Relaxed structures from a DFT study of these cases:
- a single Ir adatom on bare TaC(100)
- a 2-atom Ir cluster on bare TaC(100)
- a 3-atom Ir cluster on bare TaC(100)
- a 4-atom Ir cluster on bare TaC(100)
- a 5-atom Ir cluster on bare TaC(100)
- a 6-atom Ir cluster on bare TaC(100)

They can include metastable forms and reference structures, such as a clean host or a free molecule. Learned potentials proposed many of the starting structures, and made any amorphous part.

A slab (C52Ir4Ta52), relaxed in r2SCAN+rVV10 with the first 52 atoms held:
108
Lattice="11.3545 0 0 0 11.3545 0 0 0 25.2" pbc="T T F"
C 0 0 2
Ta 2.184 0.437 2
C 4.367 0.873 2
Ta 6.551 1.31 2
C 8.734 1.747 2
Ta 10.918 2.184 2
C 1.747 2.62 2
Ta 3.93 3.057 2
C 6.114 3.494 2
Ta 8.298 3.93 2
C 10.481 4.367 2
Ta 1.31 4.804 2
C 3.494 5.24 2
Ta 5.677 5.677 2
C 7.861 6.114 2
Ta 10.044 6.551 2
C 0.873 6.987 2
Ta 3.057 7.424 2
C 5.24 7.861 2
Ta 7.424 8.298 2
C 9.608 8.734 2
Ta 0.437 9.171 2
C 2.62 9.608 2
Ta 4.804 10.044 2
C 6.987 10.481 2
Ta 9.171 10.918 2
Ta 0 0 4.227
C 2.184 0.437 4.227
Ta 4.367 0.873 4.227
C 6.551 1.31 4.227
Ta 8.734 1.747 4.227
C 10.918 2.184 4.227
Ta 1.747 2.62 4.227
C 3.93 3.057 4.227
Ta 6.114 3.494 4.227
C 8.298 3.93 4.227
Ta 10.481 4.367 4.227
C 1.31 4.804 4.227
Ta 3.494 5.24 4.227
C 5.677 5.677 4.227
Ta 7.861 6.114 4.227
C 10.044 6.551 4.227
Ta 0.873 6.987 4.227
C 3.057 7.424 4.227
Ta 5.24 7.861 4.227
C 7.424 8.298 4.227
Ta 9.608 8.734 4.227
C 0.437 9.171 4.227
Ta 2.62 9.608 4.227
C 4.804 10.044 4.227
Ta 6.987 10.481 4.227
C 9.171 10.918 4.227
Ta 6.552 1.305 6.375
Ta 3.929 3.055 6.393
Ta 8.316 3.913 6.396
Ta 5.674 5.682 6.381
Ta 10.061 6.543 6.39
Ta 3.045 7.412 6.403
Ta 7.412 8.301 6.384
Ta 0.453 9.179 6.386
Ta 4.788 10.047 6.408
Ta 9.176 10.941 6.399
Ta 2.168 0.438 6.497
C 4.373 0.871 6.502
C 8.73 1.747 6.503
Ta 10.934 2.187 6.521
C 1.761 2.622 6.467
C 6.119 3.494 6.483
C 10.473 4.375 6.513
Ta 1.298 4.796 6.498
C 3.503 5.24 6.504
C 7.865 6.114 6.478
C 0.871 6.992 6.505
C 5.232 7.862 6.478
C 9.605 8.738 6.481
C 2.621 9.599 6.505
C 6.983 10.481 6.481
C 11.347 11.345 6.511
C 10.888 2.179 8.539
Ta 6.119 3.5 8.544
Ta 7.841 6.124 8.538
Ta 5.241 7.865 8.546
Ta 9.59 8.719 8.541
Ta 6.989 10.467 8.545
C 2.197 0.402 8.561
Ta 4.415 0.862 8.632
Ta 8.704 1.741 8.634
C 1.312 4.841 8.562
Ta 3.532 5.266 8.631
Ta 0.871 7.007 8.616
Ta 2.633 9.591 8.618
C 6.548 1.31 8.743
Ta 1.853 2.639 8.661
C 3.965 3.061 8.653
C 8.29 3.947 8.706
Ta 10.408 4.411 8.7
C 5.674 5.673 8.73
C 10.026 6.554 8.719
C 3.062 7.435 8.727
C 7.419 8.299 8.717
C 0.417 9.162 8.734
C 4.811 10.031 8.712
C 9.162 10.901 8.707
Ta 11.3 11.287 8.7
Ir 11.116 2.216 10.432
Ir 2.087 0.757 10.463
Ir 1.341 4.466 10.464
Ir 1.554 2.58 12.098

A slab (C52Ir4Ta52), relaxed in RPBE with the first 52 atoms held:
108
Lattice="11.3545 0 0 0 11.3545 0 0 0 25.2" pbc="T T F"
C 0 0 2
Ta 2.184 0.437 2
C 4.367 0.873 2
Ta 6.551 1.31 2
C 8.734 1.747 2
Ta 10.918 2.184 2
C 1.747 2.62 2
Ta 3.93 3.057 2
C 6.114 3.494 2
Ta 8.298 3.93 2
C 10.481 4.367 2
Ta 1.31 4.804 2
C 3.494 5.24 2
Ta 5.677 5.677 2
C 7.861 6.114 2
Ta 10.044 6.551 2
C 0.873 6.987 2
Ta 3.057 7.424 2
C 5.24 7.861 2
Ta 7.424 8.298 2
C 9.608 8.734 2
Ta 0.437 9.171 2
C 2.62 9.608 2
Ta 4.804 10.044 2
C 6.987 10.481 2
Ta 9.171 10.918 2
Ta 0 0 4.227
C 2.184 0.437 4.227
Ta 4.367 0.873 4.227
C 6.551 1.31 4.227
Ta 8.734 1.747 4.227
C 10.918 2.184 4.227
Ta 1.747 2.62 4.227
C 3.93 3.057 4.227
Ta 6.114 3.494 4.227
C 8.298 3.93 4.227
Ta 10.481 4.367 4.227
C 1.31 4.804 4.227
Ta 3.494 5.24 4.227
C 5.677 5.677 4.227
Ta 7.861 6.114 4.227
C 10.044 6.551 4.227
Ta 0.873 6.987 4.227
C 3.057 7.424 4.227
Ta 5.24 7.861 4.227
C 7.424 8.298 4.227
Ta 9.608 8.734 4.227
C 0.437 9.171 4.227
Ta 2.62 9.608 4.227
C 4.804 10.044 4.227
Ta 6.987 10.481 4.227
C 9.171 10.918 4.227
Ta 2.171 0.443 6.394
Ta 6.563 1.304 6.394
Ta 3.904 3.07 6.418
Ta 8.304 3.934 6.404
Ta 5.67 5.7 6.433
Ta 10.044 6.551 6.426
Ta 3.064 7.401 6.433
Ta 0.43 9.167 6.404
Ta 4.83 10.031 6.418
C 4.367 0.873 6.498
C 8.723 1.757 6.525
Ta 10.918 2.179 6.529
C 1.752 2.611 6.536
C 6.103 3.5 6.5
C 10.469 4.372 6.535
Ta 1.297 4.781 6.54
C 3.49 5.238 6.508
C 7.855 6.122 6.505
C 0.879 6.98 6.505
C 5.244 7.864 6.508
Ta 7.437 8.32 6.54
C 9.619 8.73 6.535
C 2.631 9.601 6.5
C 6.982 10.491 6.536
Ta 9.171 10.922 6.529
C 0.011 11.344 6.525
Ta 4.367 0.873 8.577
C 10.903 2.16 8.608
Ta 6.089 3.506 8.579
Ta 3.529 5.254 8.627
Ta 7.827 6.085 8.617
Ta 0.907 7.016 8.617
Ta 5.205 7.847 8.627
Ta 2.646 9.595 8.579
C 9.186 10.942 8.609
Ta 8.649 1.81 8.721
Ta 1.82 2.576 8.733
Ta 10.418 4.423 8.729
C 1.338 4.839 8.723
C 7.396 8.262 8.723
Ta 9.671 8.678 8.728
Ta 6.914 10.525 8.734
Ta 0.085 11.292 8.721
C 2.209 0.418 8.764
C 6.525 1.329 8.764
C 3.937 3.049 8.787
C 8.274 3.942 8.778
C 5.676 5.674 8.81
C 10.044 6.551 8.794
C 3.058 7.428 8.81
C 0.46 9.159 8.778
C 4.797 10.052 8.787
Ir 10.8 1.991 10.521
Ir 9.289 11.11 10.522
Ir 0.932 4.227 10.576
Ir 7.802 8.874 10.576

A slab (C52Ir4Ta52), relaxed in PBEsol with the first 52 atoms held:
108
Lattice="11.3545 0 0 0 11.3545 0 0 0 25.2" pbc="T T F"
C 0 0 2
Ta 2.184 0.437 2
C 4.367 0.873 2
Ta 6.551 1.31 2
C 8.734 1.747 2
Ta 10.918 2.184 2
C 1.747 2.62 2
Ta 3.93 3.057 2
C 6.114 3.494 2
Ta 8.298 3.93 2
C 10.481 4.367 2
Ta 1.31 4.804 2
C 3.494 5.24 2
Ta 5.677 5.677 2
C 7.861 6.114 2
Ta 10.044 6.551 2
C 0.873 6.987 2
Ta 3.057 7.424 2
C 5.24 7.861 2
Ta 7.424 8.298 2
C 9.608 8.734 2
Ta 0.437 9.171 2
C 2.62 9.608 2
Ta 4.804 10.044 2
C 6.987 10.481 2
Ta 9.171 10.918 2
Ta 0 0 4.227
C 2.184 0.437 4.227
Ta 4.367 0.873 4.227
C 6.551 1.31 4.227
Ta 8.734 1.747 4.227
C 10.918 2.184 4.227
Ta 1.747 2.62 4.227
C 3.93 3.057 4.227
Ta 6.114 3.494 4.227
C 8.298 3.93 4.227
Ta 10.481 4.367 4.227
C 1.31 4.804 4.227
Ta 3.494 5.24 4.227
C 5.677 5.677 4.227
Ta 7.861 6.114 4.227
C 10.044 6.551 4.227
Ta 0.873 6.987 4.227
C 3.057 7.424 4.227
Ta 5.24 7.861 4.227
C 7.424 8.298 4.227
Ta 9.608 8.734 4.227
C 0.437 9.171 4.227
Ta 2.62 9.608 4.227
C 4.804 10.044 4.227
Ta 6.987 10.481 4.227
C 9.171 10.918 4.227
Ta 2.171 0.443 6.361
Ta 6.563 1.304 6.361
Ta 3.902 3.07 6.379
Ta 8.304 3.936 6.369
Ta 5.67 5.701 6.391
Ta 10.044 6.551 6.386
Ta 3.064 7.401 6.391
Ta 0.43 9.166 6.369
Ta 4.832 10.031 6.379
C 4.367 0.873 6.453
C 8.72 1.759 6.478
Ta 10.917 2.178 6.479
C 1.752 2.61 6.486
C 6.102 3.502 6.456
C 10.468 4.372 6.484
Ta 1.297 4.78 6.491
C 3.493 5.237 6.464
C 7.856 6.122 6.461
C 0.878 6.98 6.461
C 5.242 7.864 6.464
Ta 7.437 8.321 6.491
C 9.62 8.729 6.484
C 2.632 9.599 6.456
C 6.982 10.491 6.486
Ta 9.172 10.923 6.479
C 0.014 11.342 6.478
Ta 4.367 0.873 8.501
C 10.899 2.155 8.526
Ta 6.089 3.505 8.504
Ta 3.527 5.253 8.548
Ta 7.826 6.087 8.539
Ta 0.908 7.014 8.539
Ta 5.207 7.848 8.548
Ta 2.645 9.596 8.504
C 9.19 10.947 8.526
Ta 8.644 1.814 8.633
Ta 1.825 2.569 8.639
Ta 10.41 4.426 8.634
C 1.342 4.844 8.649
C 7.393 8.257 8.649
Ta 9.679 8.675 8.634
Ta 6.91 10.532 8.639
Ta 0.09 11.287 8.633
C 2.21 0.417 8.677
C 6.524 1.33 8.677
C 3.935 3.049 8.695
C 8.272 3.945 8.69
C 5.674 5.674 8.715
C 10.044 6.551 8.705
C 3.06 7.427 8.715
C 0.462 9.157 8.69
C 4.799 10.053 8.695
Ir 10.789 1.974 10.402
Ir 0.898 4.176 10.442
Ir 7.837 8.926 10.442
Ir 9.299 11.127 10.402

A slab (C52Ir4Ta52), relaxed in RPBE with the first 52 atoms held:
108
Lattice="11.3545 0 0 0 11.3545 0 0 0 25.2" pbc="T T F"
C 0 0 2
Ta 2.184 0.437 2
C 4.367 0.873 2
Ta 6.551 1.31 2
C 8.734 1.747 2
Ta 10.918 2.184 2
C 1.747 2.62 2
Ta 3.93 3.057 2
C 6.114 3.494 2
Ta 8.298 3.93 2
C 10.481 4.367 2
Ta 1.31 4.804 2
C 3.494 5.24 2
Ta 5.677 5.677 2
C 7.861 6.114 2
Ta 10.044 6.551 2
C 0.873 6.987 2
Ta 3.057 7.424 2
C 5.24 7.861 2
Ta 7.424 8.298 2
C 9.608 8.734 2
Ta 0.437 9.171 2
C 2.62 9.608 2
Ta 4.804 10.044 2
C 6.987 10.481 2
Ta 9.171 10.918 2
Ta 0 0 4.227
C 2.184 0.437 4.227
Ta 4.367 0.873 4.227
C 6.551 1.31 4.227
Ta 8.734 1.747 4.227
C 10.918 2.184 4.227
Ta 1.747 2.62 4.227
C 3.93 3.057 4.227
Ta 6.114 3.494 4.227
C 8.298 3.93 4.227
Ta 10.481 4.367 4.227
C 1.31 4.804 4.227
Ta 3.494 5.24 4.227
C 5.677 5.677 4.227
Ta 7.861 6.114 4.227
C 10.044 6.551 4.227
Ta 0.873 6.987 4.227
C 3.057 7.424 4.227
Ta 5.24 7.861 4.227
C 7.424 8.298 4.227
Ta 9.608 8.734 4.227
C 0.437 9.171 4.227
Ta 2.62 9.608 4.227
C 4.804 10.044 4.227
Ta 6.987 10.481 4.227
C 9.171 10.918 4.227
Ta 6.553 1.304 6.405
Ta 3.929 3.055 6.424
Ta 8.313 3.917 6.428
Ta 5.676 5.683 6.413
Ta 10.057 6.545 6.422
Ta 3.049 7.414 6.437
Ta 7.413 8.301 6.418
Ta 0.45 9.178 6.418
Ta 4.79 10.046 6.444
Ta 9.174 10.937 6.431
Ta 2.169 0.438 6.528
C 4.373 0.871 6.528
C 8.731 1.747 6.53
Ta 10.933 2.187 6.548
C 1.76 2.622 6.5
C 6.118 3.494 6.508
C 10.473 4.375 6.544
Ta 1.299 4.797 6.528
C 3.502 5.24 6.53
C 7.864 6.114 6.502
C 0.872 6.992 6.532
C 5.235 7.862 6.502
C 9.606 8.737 6.506
C 2.621 9.6 6.534
C 6.983 10.481 6.506
C 11.347 11.345 6.542
C 2.196 0.406 8.63
C 10.891 2.18 8.599
Ta 6.121 3.5 8.596
C 1.314 4.837 8.631
Ta 7.843 6.125 8.592
Ta 5.242 7.864 8.601
Ta 9.59 8.721 8.595
Ta 6.987 10.468 8.599
Ta 4.417 0.863 8.682
Ta 8.701 1.742 8.688
Ta 1.845 2.638 8.721
C 3.966 3.061 8.717
Ta 3.537 5.263 8.681
Ta 0.871 7.008 8.672
Ta 2.632 9.587 8.674
C 6.548 1.31 8.812
C 8.288 3.946 8.774
Ta 10.41 4.412 8.755
C 5.678 5.673 8.801
C 10.026 6.558 8.789
C 3.063 7.433 8.797
C 7.419 8.3 8.789
C 0.418 9.16 8.804
C 4.811 10.031 8.784
C 9.159 10.901 8.775
Ta 11.302 11.289 8.754
Ir 11.089 2.211 10.52
Ir 2.087 0.746 10.562
Ir 1.335 4.478 10.562
Ir 1.516 2.573 12.243

A slab (C52Ir4Ta52), relaxed in PBEsol with the first 52 atoms held:
108
Lattice="11.3545 0 0 0 11.3545 0 0 0 25.2" pbc="T T F"
C 0 0 2
Ta 2.184 0.437 2
C 4.367 0.873 2
Ta 6.551 1.31 2
C 8.734 1.747 2
Ta 10.918 2.184 2
C 1.747 2.62 2
Ta 3.93 3.057 2
C 6.114 3.494 2
Ta 8.298 3.93 2
C 10.481 4.367 2
Ta 1.31 4.804 2
C 3.494 5.24 2
Ta 5.677 5.677 2
C 7.861 6.114 2
Ta 10.044 6.551 2
C 0.873 6.987 2
Ta 3.057 7.424 2
C 5.24 7.861 2
Ta 7.424 8.298 2
C 9.608 8.734 2
Ta 0.437 9.171 2
C 2.62 9.608 2
Ta 4.804 10.044 2
C 6.987 10.481 2
Ta 9.171 10.918 2
Ta 0 0 4.227
C 2.184 0.437 4.227
Ta 4.367 0.873 4.227
C 6.551 1.31 4.227
Ta 8.734 1.747 4.227
C 10.918 2.184 4.227
Ta 1.747 2.62 4.227
C 3.93 3.057 4.227
Ta 6.114 3.494 4.227
C 8.298 3.93 4.227
Ta 10.481 4.367 4.227
C 1.31 4.804 4.227
Ta 3.494 5.24 4.227
C 5.677 5.677 4.227
Ta 7.861 6.114 4.227
C 10.044 6.551 4.227
Ta 0.873 6.987 4.227
C 3.057 7.424 4.227
Ta 5.24 7.861 4.227
C 7.424 8.298 4.227
Ta 9.608 8.734 4.227
C 0.437 9.171 4.227
Ta 2.62 9.608 4.227
C 4.804 10.044 4.227
Ta 6.987 10.481 4.227
C 9.171 10.918 4.227
Ta 6.553 1.305 6.372
Ta 3.931 3.055 6.385
Ta 8.313 3.916 6.39
Ta 5.676 5.683 6.376
Ta 10.059 6.545 6.385
Ta 3.047 7.414 6.398
Ta 7.412 8.301 6.379
Ta 0.451 9.177 6.383
Ta 4.789 10.046 6.402
Ta 9.174 10.938 6.393
Ta 2.168 0.437 6.475
C 4.373 0.871 6.48
C 8.731 1.747 6.482
Ta 10.934 2.188 6.494
C 1.761 2.622 6.452
C 6.118 3.494 6.462
C 10.473 4.375 6.493
Ta 1.299 4.797 6.475
C 3.503 5.24 6.481
C 7.865 6.114 6.458
C 0.872 6.991 6.484
C 5.233 7.862 6.459
C 9.605 8.738 6.46
C 2.621 9.599 6.486
C 6.982 10.481 6.461
C 11.347 11.345 6.491
C 2.199 0.402 8.548
C 10.885 2.178 8.522
Ta 6.121 3.5 8.521
C 1.316 4.841 8.55
Ta 7.843 6.123 8.515
Ta 5.24 7.864 8.524
Ta 9.59 8.721 8.518
Ta 6.988 10.468 8.522
Ta 4.414 0.866 8.594
Ta 8.703 1.741 8.601
Ta 1.851 2.639 8.628
C 3.965 3.06 8.642
Ta 3.534 5.262 8.594
Ta 0.869 7.006 8.588
Ta 2.63 9.588 8.591
C 6.547 1.31 8.717
C 8.29 3.946 8.687
Ta 10.409 4.412 8.662
C 5.676 5.673 8.706
C 10.025 6.557 8.696
C 3.062 7.433 8.706
C 7.418 8.299 8.694
C 0.417 9.16 8.711
C 4.809 10.031 8.693
C 9.16 10.902 8.688
Ta 11.301 11.287 8.661
Ir 2.055 0.753 10.44
Ir 11.119 2.218 10.409
Ir 1.312 4.457 10.441
Ir 1.552 2.579 12.073

A slab (C52Ir5Ta52), relaxed in r2SCAN+rVV10 with the first 52 atoms held:
109
Lattice="11.3545 0 0 0 11.3545 0 0 0 25.2" pbc="T T F"
C 0 0 2
Ta 2.184 0.437 2
C 4.367 0.873 2
Ta 6.551 1.31 2
C 8.734 1.747 2
Ta 10.918 2.184 2
C 1.747 2.62 2
Ta 3.93 3.057 2
C 6.114 3.494 2
Ta 8.298 3.93 2
C 10.481 4.367 2
Ta 1.31 4.804 2
C 3.494 5.24 2
Ta 5.677 5.677 2
C 7.861 6.114 2
Ta 10.044 6.551 2
C 0.873 6.987 2
Ta 3.057 7.424 2
C 5.24 7.861 2
Ta 7.424 8.298 2
C 9.608 8.734 2
Ta 0.437 9.171 2
C 2.62 9.608 2
Ta 4.804 10.044 2
C 6.987 10.481 2
Ta 9.171 10.918 2
Ta 0 0 4.227
C 2.184 0.437 4.227
Ta 4.367 0.873 4.227
C 6.551 1.31 4.227
Ta 8.734 1.747 4.227
C 10.918 2.184 4.227
Ta 1.747 2.62 4.227
C 3.93 3.057 4.227
Ta 6.114 3.494 4.227
C 8.298 3.93 4.227
Ta 10.481 4.367 4.227
C 1.31 4.804 4.227
Ta 3.494 5.24 4.227
C 5.677 5.677 4.227
Ta 7.861 6.114 4.227
C 10.044 6.551 4.227
Ta 0.873 6.987 4.227
C 3.057 7.424 4.227
Ta 5.24 7.861 4.227
C 7.424 8.298 4.227
Ta 9.608 8.734 4.227
C 0.437 9.171 4.227
Ta 2.62 9.608 4.227
C 4.804 10.044 4.227
Ta 6.987 10.481 4.227
C 9.171 10.918 4.227
Ta 2.209 0.425 6.361
Ta 10.892 2.196 6.36
Ta 3.941 3.061 6.363
Ta 1.284 4.832 6.389
Ta 5.679 5.686 6.374
Ta 7.422 8.29 6.374
Ta 0.462 9.142 6.389
Ta 9.159 10.914 6.363
C 4.358 0.888 6.497
Ta 6.55 1.311 6.495
C 8.743 1.732 6.497
C 1.741 2.626 6.475
C 6.099 3.503 6.497
Ta 8.293 3.92 6.507
C 10.487 4.353 6.503
C 3.482 5.251 6.483
C 7.853 6.111 6.498
Ta 10.036 6.513 6.511
C 0.873 6.987 6.496
Ta 3.065 7.462 6.511
C 5.248 7.864 6.498
C 9.618 8.723 6.483
C 2.614 9.621 6.503
Ta 4.808 10.055 6.507
C 7.001 10.473 6.497
C 0.005 11.349 6.475
Ta 0.004 0.002 8.519
C 6.551 1.31 8.524
Ta 1.743 2.618 8.519
Ta 3.463 5.213 8.55
Ta 9.638 8.762 8.55
C 8.272 3.893 8.56
Ta 0.873 6.987 8.605
C 4.829 10.081 8.56
C 2.169 0.454 8.695
Ta 4.301 0.939 8.673
Ta 8.8 1.681 8.673
C 10.932 2.167 8.695
C 3.905 3.068 8.719
Ta 6.032 3.543 8.67
Ta 10.555 4.306 8.667
C 1.307 4.787 8.722
C 5.665 5.684 8.705
Ta 7.811 6.153 8.66
C 10.068 6.596 8.688
C 3.033 7.379 8.688
Ta 5.29 7.822 8.66
C 7.436 8.291 8.705
C 0.44 9.188 8.722
Ta 2.546 9.669 8.667
Ta 7.069 10.432 8.67
C 9.196 10.907 8.719
Ir 6.551 1.31 10.409
Ir 8.092 3.607 10.445
Ir 5.009 10.367 10.445
Ir 9.596 5.836 10.476
Ir 3.504 8.139 10.476

A slab (C52Ir5Ta52), relaxed in r2SCAN+rVV10 with the first 52 atoms held:
109
Lattice="11.3545 0 0 0 11.3545 0 0 0 25.2" pbc="T T F"
C 0 0 2
Ta 2.184 0.437 2
C 4.367 0.873 2
Ta 6.551 1.31 2
C 8.734 1.747 2
Ta 10.918 2.184 2
C 1.747 2.62 2
Ta 3.93 3.057 2
C 6.114 3.494 2
Ta 8.298 3.93 2
C 10.481 4.367 2
Ta 1.31 4.804 2
C 3.494 5.24 2
Ta 5.677 5.677 2
C 7.861 6.114 2
Ta 10.044 6.551 2
C 0.873 6.987 2
Ta 3.057 7.424 2
C 5.24 7.861 2
Ta 7.424 8.298 2
C 9.608 8.734 2
Ta 0.437 9.171 2
C 2.62 9.608 2
Ta 4.804 10.044 2
C 6.987 10.481 2
Ta 9.171 10.918 2
Ta 0 0 4.227
C 2.184 0.437 4.227
Ta 4.367 0.873 4.227
C 6.551 1.31 4.227
Ta 8.734 1.747 4.227
C 10.918 2.184 4.227
Ta 1.747 2.62 4.227
C 3.93 3.057 4.227
Ta 6.114 3.494 4.227
C 8.298 3.93 4.227
Ta 10.481 4.367 4.227
C 1.31 4.804 4.227
Ta 3.494 5.24 4.227
C 5.677 5.677 4.227
Ta 7.861 6.114 4.227
C 10.044 6.551 4.227
Ta 0.873 6.987 4.227
C 3.057 7.424 4.227
Ta 5.24 7.861 4.227
C 7.424 8.298 4.227
Ta 9.608 8.734 4.227
C 0.437 9.171 4.227
Ta 2.62 9.608 4.227
C 4.804 10.044 4.227
Ta 6.987 10.481 4.227
C 9.171 10.918 4.227
Ta 2.178 0.459 6.379
Ta 6.555 1.29 6.388
Ta 10.922 2.193 6.399
Ta 3.912 3.08 6.404
Ta 8.294 3.933 6.366
Ta 3.07 7.399 6.391
Ta 0.424 9.172 6.364
Ta 4.826 10.036 6.367
C 0.005 0.006 6.481
C 4.364 0.879 6.471
C 8.733 1.743 6.483
C 1.745 2.62 6.482
C 6.107 3.484 6.479
C 10.476 4.354 6.499
Ta 1.304 4.807 6.508
C 3.493 5.242 6.498
Ta 5.676 5.694 6.483
C 7.859 6.102 6.481
Ta 10.049 6.545 6.454
C 0.887 6.996 6.496
C 5.235 7.869 6.502
Ta 7.434 8.296 6.53
C 9.619 8.737 6.482
C 2.623 9.613 6.471
C 6.982 10.483 6.5
Ta 9.162 10.901 6.48
Ta 4.347 0.879 8.534
C 10.033 6.556 8.536
Ta 2.62 9.642 8.523
Ta 0.048 0.035 8.564
Ta 8.737 1.767 8.569
Ta 1.772 2.582 8.579
Ta 6.099 3.423 8.56
C 1.355 4.765 8.628
Ta 3.507 5.205 8.625
C 5.659 5.618 8.628
C 7.415 8.308 8.629
C 9.216 10.956 8.617
C 2.196 0.438 8.735
C 6.539 1.31 8.723
C 10.918 2.179 8.726
C 3.932 3.043 8.729
C 8.295 3.894 8.701
Ta 10.446 4.291 8.668
Ta 7.864 5.988 8.656
Ta 0.935 7.062 8.659
C 3.05 7.45 8.709
Ta 5.15 7.919 8.654
Ta 9.73 8.772 8.66
C 0.475 9.188 8.685
C 4.801 10.055 8.716
Ta 6.916 10.547 8.65
Ir 0.801 5.172 10.445
Ir 5.976 6.205 10.454
Ir 9.969 6.598 10.454
Ir 7.796 8.055 10.532
Ir 8.834 10.433 10.451

A slab (C52Ir5Ta52), relaxed in r2SCAN+rVV10 with the first 52 atoms held:
109
Lattice="11.3545 0 0 0 11.3545 0 0 0 25.2" pbc="T T F"
C 0 0 2
Ta 2.184 0.437 2
C 4.367 0.873 2
Ta 6.551 1.31 2
C 8.734 1.747 2
Ta 10.918 2.184 2
C 1.747 2.62 2
Ta 3.93 3.057 2
C 6.114 3.494 2
Ta 8.298 3.93 2
C 10.481 4.367 2
Ta 1.31 4.804 2
C 3.494 5.24 2
Ta 5.677 5.677 2
C 7.861 6.114 2
Ta 10.044 6.551 2
C 0.873 6.987 2
Ta 3.057 7.424 2
C 5.24 7.861 2
Ta 7.424 8.298 2
C 9.608 8.734 2
Ta 0.437 9.171 2
C 2.62 9.608 2
Ta 4.804 10.044 2
C 6.987 10.481 2
Ta 9.171 10.918 2
Ta 0 0 4.227
C 2.184 0.437 4.227
Ta 4.367 0.873 4.227
C 6.551 1.31 4.227
Ta 8.734 1.747 4.227
C 10.918 2.184 4.227
Ta 1.747 2.62 4.227
C 3.93 3.057 4.227
Ta 6.114 3.494 4.227
C 8.298 3.93 4.227
Ta 10.481 4.367 4.227
C 1.31 4.804 4.227
Ta 3.494 5.24 4.227
C 5.677 5.677 4.227
Ta 7.861 6.114 4.227
C 10.044 6.551 4.227
Ta 0.873 6.987 4.227
C 3.057 7.424 4.227
Ta 5.24 7.861 4.227
C 7.424 8.298 4.227
Ta 9.608 8.734 4.227
C 0.437 9.171 4.227
Ta 2.62 9.608 4.227
C 4.804 10.044 4.227
Ta 6.987 10.481 4.227
C 9.171 10.918 4.227
Ta 2.184 0.437 6.373
Ta 6.566 1.321 6.393
Ta 10.899 2.191 6.395
Ta 3.938 3.076 6.395
Ta 1.3 4.819 6.393
C 7.861 6.114 6.442
Ta 3.068 7.409 6.393
Ta 0.43 9.152 6.395
Ta 4.823 10.037 6.395
Ta 9.156 10.907 6.393
C 4.369 0.877 6.48
C 8.736 1.74 6.505
C 1.744 2.621 6.48
C 6.106 3.486 6.51
Ta 8.295 3.93 6.486
C 10.489 4.358 6.51
C 3.487 5.239 6.505
Ta 5.677 5.68 6.486
Ta 10.044 6.548 6.486
C 0.88 6.989 6.505
C 5.233 7.869 6.51
Ta 7.427 8.297 6.486
C 9.616 8.742 6.51
C 2.624 9.606 6.48
C 6.986 10.487 6.505
C 11.353 11.351 6.48
Ta 0.012 0.013 8.542
Ta 4.355 0.86 8.542
Ta 1.76 2.608 8.542
C 8.302 3.899 8.546
C 5.646 5.672 8.546
C 10.076 6.555 8.546
C 7.419 8.329 8.546
Ta 2.607 9.619 8.542
Ta 8.744 1.727 8.626
Ta 3.474 5.231 8.626
Ta 7.861 6.114 8.602
Ta 0.893 6.997 8.626
Ta 6.978 10.501 8.626
C 2.184 0.437 8.709
C 6.535 1.297 8.73
C 10.934 2.177 8.714
C 3.924 3.041 8.714
Ta 6.069 3.427 8.696
Ta 10.547 4.322 8.696
C 1.323 4.788 8.73
C 3.044 7.44 8.73
Ta 5.174 7.906 8.696
Ta 9.653 8.801 8.696
C 0.444 9.187 8.714
C 4.788 10.051 8.714
C 9.187 10.931 8.73
Ir 8.254 4.192 10.447
Ir 5.938 5.722 10.447
Ir 9.784 6.507 10.447
Ir 7.469 8.037 10.447
Ir 7.861 6.114 12.135
